Relaxed surfaces of Mg5Bi2Te2 (P-3m1)

Miller indices refer to the conventional cell with roughly a = 4.6 Å, c = 14.6 Å. A slab's termination, or an adsorbate's site, needn't be the most stable one. Unless it was free, the lattice is the bulk crystal's, which may come from another functional.

A (0001) slab (2 Bi, 5 Mg and 2 Te atoms), relaxed in r2SCAN+rVV10:
9
Lattice="4.6391 0 0 -2.3196 4.0176 0 0 0 25.5385" pbc="T T F"
Te 0 2.678 7.228
Mg 2.32 1.339 8.063
Mg 0 2.678 10.082
Bi 2.32 1.339 11.103
Mg 0 0 12.769
Bi 0 2.678 14.435
Mg 2.32 1.339 15.457
Mg 0 2.678 17.476
Te 2.32 1.339 18.31
